Relaxed structures from a DFT study of Ag on Ti's site at the I2 stacking fault on (0001) in Ti (P63/mmc)

They can include metastable forms and reference structures, such as a clean host or a free molecule. Learned potentials proposed many of the starting structures, and made any amorphous part.

A guest at one site (AgTi119, net moment 0.4 μB), relaxed in r2SCAN:
120
Lattice="8.8077 -5.0851 0 0 10.1703 0 -1.468 -0.8475 23.2781" pbc="T T T"
Ti 5.87 -3.39 2.271
Ti 1.465 -0.847 2.27
Ti 4.404 -0.846 2.282
Ti 7.337 -0.848 2.281
Ti -0.001 1.692 2.27
Ti 2.936 1.695 2.269
Ti 5.872 1.692 2.281
Ti 1.469 4.237 2.282
Ti 4.402 4.239 2.281
Ti 7.341 4.238 2.269
Ti -0.001 6.778 2.271
Ti 2.934 6.778 2.281
Ti 4.394 -2.54 4.588
Ti 7.338 -2.543 4.592
Ti -0.003 -0.002 4.633
Ti 2.934 0 4.591
Ti 5.871 -0.002 4.607
Ti 1.467 2.541 4.591
Ti 4.409 2.545 4.588
Ti 7.338 2.543 4.591
Ti -0.002 5.075 4.588
Ti 2.934 5.085 4.607
Ti 5.871 5.084 4.591
Ti 1.467 7.627 4.592
Ti 5.84 -3.375 6.892
Ti 4.39 -0.851 6.934
Ti 7.345 -0.858 6.935
Ti 1.454 -0.842 6.884
Ti -0.002 1.68 6.884
Ti 2.962 1.71 6.891
Ti 5.873 1.704 6.933
Ti 1.458 4.228 6.934
Ti 4.412 4.235 6.933
Ti 7.347 4.242 6.883
Ti -0.003 6.745 6.892
Ti 2.929 6.789 6.935
Ti 4.401 -2.542 9.274
Ti 7.317 -2.517 9.252
Ag -0.003 -0.002 9.296
Ti 2.97 0.002 9.25
Ti 5.871 0 9.26
Ti 4.405 2.543 9.275
Ti 7.325 2.506 9.251
Ti 1.486 2.571 9.25
Ti -0.001 5.082 9.274
Ti 2.935 5.085 9.26
Ti 5.833 5.091 9.251
Ti 1.479 7.595 9.252
Ti 2.978 -1.717 11.642
Ti 5.901 -1.708 11.604
Ti 4.383 0.83 11.604
Ti 7.341 0.879 11.602
Ti 0.003 3.438 11.642
Ti 2.91 3.381 11.604
Ti 5.835 3.369 11.641
Ti 4.432 5.918 11.602
Ti 1.472 5.964 11.604
Ti 7.316 -4.223 11.663
Ti 1.496 0.864 11.66
Ti 0.001 8.447 11.663
Ti 5.87 -3.385 13.946
Ti 1.47 -0.845 13.922
Ti 0.004 1.695 13.922
Ti 2.941 1.698 13.946
Ti 7.341 4.238 13.923
Ti 0.003 6.776 13.946
Ti 4.411 -0.843 13.959
Ti 7.336 -0.846 13.958
Ti 5.876 1.692 13.959
Ti 1.475 4.242 13.959
Ti 4.404 4.243 13.959
Ti 2.936 6.776 13.958
Ti 7.343 -4.237 16.288
Ti 2.933 -1.692 16.285
Ti 5.871 -1.693 16.284
Ti 1.469 0.848 16.286
Ti 7.342 0.846 16.282
Ti 4.408 0.85 16.283
Ti 0.002 3.386 16.285
Ti 2.94 3.392 16.283
Ti 5.878 3.394 16.287
Ti 1.469 5.931 16.284
Ti 4.403 5.935 16.282
Ti 0.002 8.478 16.288
Ti 5.873 -3.39 18.594
Ti 1.468 -0.846 18.593
Ti 4.404 -0.847 18.597
Ti 7.341 -0.849 18.595
Ti 0.001 1.695 18.593
Ti 2.936 1.695 18.595
Ti 5.873 1.696 18.595
Ti 1.468 4.238 18.597
Ti 4.405 4.238 18.595
Ti 7.342 4.239 18.594
Ti 0.001 6.781 18.594
Ti 2.936 6.782 18.595
Ti 7.339 -4.237 20.918
Ti 2.937 -1.695 20.919
Ti 5.872 -1.695 20.918
Ti 1.468 0.848 20.916
Ti 4.404 0.847 20.918
Ti 7.34 0.847 20.915
Ti 0.001 3.391 20.919
Ti 2.936 3.39 20.918
Ti 5.872 3.39 20.919
Ti 1.468 5.932 20.918
Ti 4.404 5.933 20.915
Ti 0.001 8.475 20.918
Ti 5.87 -3.39 23.234
Ti 1.468 -0.847 23.234
Ti 4.404 -0.848 23.238
Ti 7.339 -0.849 23.233
Ti 0 1.695 23.234
Ti 2.937 1.696 23.233
Ti 5.872 1.694 23.234
Ti 1.468 4.238 23.238
Ti 4.403 4.238 23.234
Ti 7.34 4.238 23.237
Ti -0.001 6.779 23.234
Ti 2.934 6.781 23.233

A guest at one site (AgTi119), relaxed in r2SCAN:
120
Lattice="8.8077 -5.0851 0 0 10.1703 0 -1.468 -0.8475 23.2781" pbc="T T T"
Ti 5.872 -3.39 2.286
Ti 7.346 -0.851 2.279
Ti 1.473 -0.844 2.276
Ti 4.399 -0.844 2.275
Ti 0.005 1.697 2.276
Ti 2.935 1.695 2.347
Ti 5.867 1.698 2.275
Ti 1.468 4.232 2.275
Ti 4.404 4.232 2.275
Ti 7.333 4.234 2.278
Ti 0 6.78 2.286
Ti 2.936 6.788 2.279
Ti 7.346 -2.554 4.592
Ti 4.41 -2.532 4.591
Ti -0.031 -0.018 4.566
Ti 2.935 -0.002 4.596
Ti 5.901 -0.018 4.566
Ti 1.465 2.543 4.596
Ti 4.405 2.543 4.596
Ti 7.333 2.531 4.591
Ti 0.012 5.085 4.591
Ti 2.935 5.119 4.566
Ti 5.858 5.085 4.591
Ti 1.461 7.638 4.592
Ti 5.871 -3.391 6.934
Ti 7.385 -0.875 6.935
Ti 1.401 -0.837 6.918
Ti 4.469 -0.838 6.918
Ti -0.024 1.632 6.918
Ti 5.893 1.632 6.918
Ti 7.292 4.21 6.934
Ti 1.508 4.289 6.918
Ti 4.36 4.288 6.918
Ti -0.001 6.779 6.934
Ti 2.935 6.833 6.935
Ag 2.935 1.695 6.955
Ti 7.354 -2.563 9.271
Ti 4.412 -2.519 9.272
Ti -0.048 -0.028 9.28
Ti 2.934 -0.04 9.262
Ti 5.918 -0.028 9.28
Ti 7.322 2.522 9.271
Ti 1.432 2.561 9.262
Ti 4.438 2.562 9.263
Ti 0.024 5.08 9.272
Ti 2.935 5.139 9.28
Ti 5.845 5.08 9.271
Ti 1.457 7.65 9.271
Ti 7.338 -4.233 11.627
Ti 2.936 -1.683 11.595
Ti 5.869 -1.698 11.628
Ti 1.473 0.851 11.573
Ti 4.399 0.85 11.573
Ti 7.342 0.852 11.628
Ti 0.01 3.384 11.595
Ti 2.936 3.385 11.573
Ti 5.862 3.385 11.596
Ti 1.464 5.932 11.628
Ti 4.409 5.932 11.628
Ti 0.003 8.472 11.627
Ti 1.469 -0.842 13.946
Ti 4.404 -0.843 13.946
Ti 0.005 1.693 13.946
Ti 2.937 1.696 13.931
Ti 5.868 1.694 13.947
Ti 1.472 4.235 13.946
Ti 4.401 4.235 13.947
Ti 5.873 -3.39 13.964
Ti 7.347 -0.851 13.957
Ti 7.334 4.234 13.956
Ti 0.001 6.781 13.964
Ti 2.937 6.788 13.957
Ti 7.343 -4.237 16.282
Ti 2.936 -1.694 16.277
Ti 5.871 -1.692 16.283
Ti 1.471 0.849 16.275
Ti 4.402 0.85 16.274
Ti 7.338 0.848 16.283
Ti 0.001 3.39 16.277
Ti 2.937 3.388 16.274
Ti 5.872 3.39 16.278
Ti 1.47 5.931 16.283
Ti 4.403 5.931 16.283
Ti 0.002 8.478 16.282
Ti 5.872 -3.391 18.597
Ti 1.469 -0.847 18.593
Ti 4.403 -0.845 18.592
Ti 7.343 -0.847 18.597
Ti 0.001 1.696 18.593
Ti 2.937 1.696 18.593
Ti 5.871 1.693 18.594
Ti 1.469 4.236 18.592
Ti 4.402 4.238 18.594
Ti 7.341 4.238 18.594
Ti -0.001 6.781 18.597
Ti 2.938 6.782 18.597
Ti 7.342 -4.237 20.919
Ti 2.935 -1.694 20.918
Ti 5.871 -1.695 20.914
Ti 1.469 0.848 20.919
Ti 4.403 0.849 20.918
Ti 7.34 0.848 20.922
Ti 0.001 3.389 20.918
Ti 2.937 3.388 20.918
Ti 5.873 3.391 20.914
Ti 1.468 5.932 20.914
Ti 4.404 5.932 20.922
Ti 0.002 8.477 20.919
Ti 5.873 -3.388 23.235
Ti 4.409 -0.85 23.229
Ti 1.468 -0.837 23.236
Ti 7.339 -0.849 23.234
Ti 0.009 1.69 23.236
Ti 2.928 1.69 23.238
Ti 5.871 1.698 23.234
Ti 1.468 4.243 23.229
Ti 4.406 4.236 23.234
Ti 7.335 4.235 23.23
Ti 0.003 6.78 23.235
Ti 2.934 6.78 23.234

A guest at one site (AgTi119), relaxed in r2SCAN:
120
Lattice="8.8077 -5.0851 0 0 10.1703 0 -1.468 -0.8475 23.2781" pbc="T T T"
Ti 0.001 0 0.029
Ti 5.847 -3.376 2.252
Ti 1.475 -0.852 2.269
Ti 7.33 -0.865 2.277
Ti 4.393 -0.831 2.278
Ti 0 1.703 2.269
Ti 2.96 1.709 2.252
Ti 5.892 1.696 2.277
Ti 1.477 4.22 2.278
Ti 7.333 4.234 2.269
Ti 4.415 4.255 2.277
Ti 0 6.752 2.252
Ti 2.916 6.781 2.277
Ti 7.284 -2.556 4.595
Ti 4.368 -2.523 4.592
Ag 0 0 4.604
Ti 5.871 0 4.595
Ti 2.951 0.055 4.595
Ti 1.523 2.528 4.595
Ti 7.38 2.501 4.595
Ti 4.439 2.563 4.593
Ti -0.001 5.045 4.592
Ti 2.936 5.085 4.595
Ti 5.856 5.14 4.595
Ti 1.428 7.586 4.595
Ti 1.476 -0.852 6.933
Ti 7.334 -0.861 6.928
Ti 4.394 -0.837 6.928
Ti 0 1.705 6.933
Ti 5.885 1.697 6.928
Ti 1.472 4.224 6.928
Ti 4.412 4.248 6.928
Ti 7.33 4.232 6.933
Ti 2.921 6.782 6.928
Ti 5.846 -3.376 6.95
Ti 2.962 1.71 6.95
Ti 0 6.75 6.95
Ti -0.001 0 9.188
Ti 4.397 -2.54 9.267
Ti 7.343 -2.546 9.272
Ti 2.93 -0.003 9.272
Ti 5.87 -0.001 9.258
Ti 1.463 2.539 9.272
Ti 4.408 2.545 9.267
Ti 7.34 2.547 9.272
Ti -0.002 5.078 9.267
Ti 2.934 5.084 9.258
Ti 5.876 5.083 9.272
Ti 1.467 7.632 9.272
Ti 7.342 -4.239 11.609
Ti 2.94 -1.696 11.621
Ti 5.871 -1.693 11.612
Ti 1.467 0.847 11.608
Ti 7.341 0.844 11.612
Ti 4.407 0.85 11.613
Ti 0.001 3.395 11.621
Ti 2.94 3.391 11.613
Ti 5.87 3.389 11.622
Ti 1.469 5.93 11.612
Ti 4.402 5.935 11.612
Ti -0.001 8.478 11.609
Ti 5.875 -3.391 13.946
Ti 1.468 -0.846 13.948
Ti 0.001 1.694 13.948
Ti 2.934 1.694 13.947
Ti 7.342 4.239 13.95
Ti 0 6.783 13.946
Ti 4.406 -0.847 13.952
Ti 7.34 -0.847 13.952
Ti 5.872 1.694 13.951
Ti 1.469 4.239 13.952
Ti 4.403 4.238 13.951
Ti 2.937 6.78 13.952
Ti 7.34 -4.236 16.282
Ti 2.936 -1.692 16.282
Ti 5.87 -1.697 16.281
Ti 1.466 0.847 16.279
Ti 4.405 0.847 16.281
Ti 7.34 0.85 16.278
Ti 0.002 3.388 16.282
Ti 2.936 3.392 16.281
Ti 5.871 3.39 16.283
Ti 1.466 5.932 16.281
Ti 4.407 5.932 16.278
Ti 0.002 8.475 16.282
Ti 5.872 -3.391 18.595
Ti 1.468 -0.848 18.596
Ti 4.404 -0.847 18.598
Ti 7.34 -0.848 18.589
Ti 0 1.695 18.596
Ti 2.936 1.695 18.589
Ti 5.871 1.696 18.595
Ti 1.468 4.238 18.598
Ti 4.404 4.237 18.595
Ti 7.34 4.237 18.596
Ti 0 6.781 18.595
Ti 2.936 6.78 18.589
Ti 7.34 -4.249 20.918
Ti 2.936 -1.7 20.918
Ti 5.876 -1.693 20.917
Ti 4.399 0.85 20.918
Ti 7.339 0.839 20.91
Ti 1.475 0.852 20.911
Ti -0.004 3.393 20.918
Ti 2.936 3.385 20.918
Ti 5.882 3.396 20.919
Ti 1.472 5.935 20.917
Ti 4.397 5.936 20.91
Ti -0.01 8.481 20.918
Ti 5.876 -3.394 23.225
Ti 7.34 -0.854 23.236
Ti 1.463 -0.849 23.226
Ti 4.404 -0.848 23.238
Ti -0.003 1.692 23.226
Ti 2.942 1.699 23.237
Ti 5.873 1.7 23.226
Ti 1.468 4.238 23.238
Ti 4.409 4.236 23.226
Ti -0.001 6.785 23.225
Ti 2.93 6.783 23.236

A guest at one site (AgTi119), relaxed in r2SCAN:
120
Lattice="8.8077 -5.0851 0 0 10.1703 0 -1.468 -0.8475 23.2781" pbc="T T T"
Ti 5.871 -3.39 2.281
Ti 7.372 -0.866 2.279
Ti 1.414 -0.831 2.281
Ti 4.457 -0.832 2.281
Ti -0.013 1.641 2.281
Ti 5.883 1.64 2.281
Ag 2.936 1.695 2.277
Ti 7.306 4.218 2.279
Ti 1.508 4.276 2.281
Ti 4.362 4.275 2.281
Ti 0 6.78 2.281
Ti 2.936 6.817 2.279
Ti 7.349 -2.555 4.596
Ti 4.408 -2.528 4.597
Ti -0.028 -0.016 4.621
Ti 2.935 -0.008 4.605
Ti 5.897 -0.016 4.621
Ti 1.461 2.546 4.605
Ti 4.409 2.546 4.605
Ti 7.329 2.53 4.597
Ti 0.015 5.082 4.597
Ti 2.935 5.115 4.621
Ti 5.855 5.082 4.597
Ti 1.462 7.642 4.596
Ti 5.871 -3.391 6.921
Ti 7.343 -0.851 6.929
Ti 1.469 -0.845 6.931
Ti 4.4 -0.845 6.932
Ti 0.003 1.695 6.931
Ti 2.934 1.694 6.853
Ti 5.867 1.695 6.931
Ti 1.468 4.233 6.932
Ti 4.401 4.234 6.931
Ti 7.333 4.234 6.928
Ti -0.001 6.78 6.921
Ti 2.935 6.785 6.929
Ti 4.405 -2.546 9.264
Ti 7.336 -2.542 9.263
Ti -0.005 -0.003 9.271
Ti 2.935 0.003 9.264
Ti 5.877 -0.004 9.272
Ti 1.47 2.54 9.264
Ti 4.401 2.541 9.263
Ti 7.342 2.543 9.264
Ti -0.003 5.088 9.264
Ti 2.935 5.091 9.272
Ti 5.873 5.087 9.264
Ti 1.467 7.624 9.263
Ti 7.341 -4.237 11.612
Ti 2.936 -1.693 11.609
Ti 5.872 -1.694 11.614
Ti 1.47 0.849 11.611
Ti 4.404 0.849 11.609
Ti 7.341 0.848 11.614
Ti 0.002 3.389 11.609
Ti 2.937 3.39 11.609
Ti 5.871 3.39 11.61
Ti 1.469 5.933 11.614
Ti 4.405 5.933 11.614
Ti 0.001 8.476 11.612
Ti 1.469 -0.849 13.949
Ti 4.403 -0.846 13.947
Ti 0 1.697 13.949
Ti 2.939 1.697 13.949
Ti 5.873 1.694 13.949
Ti 1.469 4.236 13.947
Ti 4.403 4.239 13.949
Ti 7.342 4.239 13.948
Ti 5.873 -3.392 13.951
Ti 7.343 -0.846 13.951
Ti -0.001 6.782 13.951
Ti 2.939 6.782 13.951
Ti 7.342 -4.237 16.282
Ti 2.936 -1.694 16.281
Ti 5.873 -1.694 16.276
Ti 1.469 0.848 16.282
Ti 4.405 0.849 16.281
Ti 7.341 0.848 16.285
Ti 0.001 3.39 16.281
Ti 2.937 3.39 16.281
Ti 5.873 3.391 16.275
Ti 1.469 5.933 16.276
Ti 4.405 5.933 16.285
Ti 0.002 8.476 16.282
Ti 5.872 -3.385 18.594
Ti 4.411 -0.851 18.587
Ti 1.468 -0.837 18.594
Ti 7.336 -0.849 18.594
Ti 0.01 1.69 18.594
Ti 2.927 1.69 18.594
Ti 5.873 1.7 18.594
Ti 1.468 4.246 18.587
Ti 4.409 4.236 18.594
Ti 7.333 4.234 18.588
Ti 0.004 6.778 18.594
Ti 2.932 6.778 18.594
Ti 7.344 -4.236 20.91
Ti 2.932 -1.692 20.909
Ti 5.878 -1.699 20.921
Ti 4.4 0.849 20.909
Ti 7.34 0.848 20.922
Ti 0.001 3.385 20.909
Ti 2.936 3.386 20.909
Ti 5.866 3.387 20.92
Ti 1.468 5.94 20.921
Ti 4.404 5.933 20.922
Ti 0.003 8.478 20.91
Ti 1.468 0.847 20.987
Ti 2.945 -3.371 23.233
Ti 5.884 -3.407 23.233
Ti 1.467 -0.856 23.223
Ti 4.427 -0.861 23.208
Ti -0.008 1.699 23.223
Ti 2.943 1.699 23.222
Ti 5.86 1.677 23.233
Ti -1.447 4.236 23.233
Ti 4.382 4.236 23.233
Ti 7.315 4.224 23.208
Ti 1.468 4.264 23.208
Ti -0.009 6.799 23.233

A guest at one site (AgTi119), relaxed in r2SCAN:
120
Lattice="8.8077 -5.0851 0 0 10.1703 0 -1.468 -0.8475 23.2781" pbc="T T T"
Ti 5.848 -3.376 2.307
Ti 1.477 -0.852 2.292
Ti 7.332 -0.865 2.282
Ti 4.392 -0.832 2.282
Ti 0.001 1.705 2.292
Ti 2.96 1.709 2.306
Ti 5.892 1.697 2.282
Ti 1.476 4.22 2.282
Ti 7.332 4.233 2.292
Ti 4.415 4.254 2.282
Ti 0 6.752 2.307
Ti 2.917 6.782 2.282
Ti 0 0 4.525
Ti 4.397 -2.539 4.592
Ti 7.342 -2.545 4.603
Ti 2.932 -0.001 4.602
Ti 5.871 -0.001 4.591
Ti 1.465 2.54 4.602
Ti 4.41 2.546 4.592
Ti 7.34 2.545 4.602
Ti -0.001 5.077 4.592
Ti 2.935 5.085 4.591
Ti 5.874 5.084 4.602
Ti 1.467 7.631 4.603
Ti 5.864 -3.386 6.932
Ti 4.404 -0.854 6.927
Ti 1.459 -0.843 6.926
Ti 7.343 -0.844 6.927
Ti -0.001 1.685 6.926
Ti 2.943 1.699 6.932
Ti 5.865 1.696 6.927
Ti 1.463 4.241 6.927
Ti 4.402 4.231 6.927
Ti 7.347 4.242 6.925
Ti -0.001 6.771 6.932
Ti 2.941 6.781 6.927
Ti 4.404 -2.544 9.269
Ti 7.34 -2.543 9.263
Ti -0.001 -0.001 9.258
Ti 2.935 -0.001 9.262
Ti 5.871 -0.001 9.26
Ti 1.467 2.542 9.262
Ti 4.401 2.541 9.269
Ti 7.339 2.542 9.262
Ti -0.001 5.086 9.269
Ti 2.934 5.085 9.26
Ti 5.871 5.084 9.262
Ti 1.467 7.628 9.263
Ti 7.34 -4.237 11.611
Ti 2.937 -1.694 11.613
Ti 5.873 -1.694 11.613
Ti 1.468 0.848 11.608
Ti 4.405 0.846 11.612
Ti 7.339 0.849 11.61
Ti 0.001 3.39 11.613
Ti 2.935 3.392 11.612
Ti 5.873 3.391 11.613
Ti 1.47 5.933 11.613
Ti 4.405 5.931 11.61
Ti 0 8.475 11.611
Ti 5.874 -3.391 13.949
Ti 1.467 -0.847 13.949
Ti 7.341 -0.846 13.945
Ti 0 1.694 13.949
Ti 2.936 1.695 13.945
Ti 5.872 1.696 13.949
Ti 4.405 4.237 13.949
Ti 0 6.783 13.949
Ti 2.938 6.78 13.945
Ti 4.405 -0.847 13.954
Ti 1.469 4.238 13.954
Ti 7.34 4.238 13.951
Ti 7.34 -4.249 16.282
Ti 2.936 -1.699 16.28
Ti 5.876 -1.693 16.28
Ti 4.401 0.85 16.28
Ti 7.34 0.841 16.273
Ti 1.475 0.852 16.274
Ti -0.003 3.392 16.28
Ti 2.936 3.386 16.28
Ti 5.882 3.396 16.282
Ti 1.472 5.935 16.28
Ti 4.398 5.936 16.273
Ti -0.009 8.481 16.282
Ti 5.876 -3.393 18.585
Ti 7.34 -0.854 18.595
Ti 1.464 -0.849 18.586
Ti 4.404 -0.847 18.599
Ti -0.003 1.692 18.586
Ti 2.942 1.699 18.596
Ti 5.873 1.7 18.585
Ti 1.468 4.238 18.599
Ti 4.409 4.236 18.585
Ti -0.001 6.785 18.585
Ti 2.931 6.783 18.595
Ti 7.341 4.238 18.666
Ti 7.34 -4.23 20.909
Ti 2.925 -1.68 20.916
Ti 5.864 -1.713 20.915
Ti 4.423 0.85 20.916
Ti 7.34 0.819 20.89
Ti 1.492 0.862 20.89
Ti 0.008 3.373 20.916
Ti 2.947 3.406 20.916
Ti 5.865 3.386 20.908
Ti 1.449 5.935 20.915
Ti 4.38 5.947 20.89
Ti 0.006 8.471 20.909
Ti 5.82 -3.406 23.234
Ti 7.34 -0.884 23.234
Ti 1.479 -0.794 23.234
Ti 4.404 -0.848 23.235
Ti 0.052 1.678 23.234
Ti 2.968 1.714 23.235
Ti 5.913 1.659 23.234
Ti 1.468 4.238 23.235
Ag 7.34 4.238 23.24
Ti 4.393 4.291 23.234
Ti -0.04 6.743 23.234
Ti 2.904 6.798 23.234
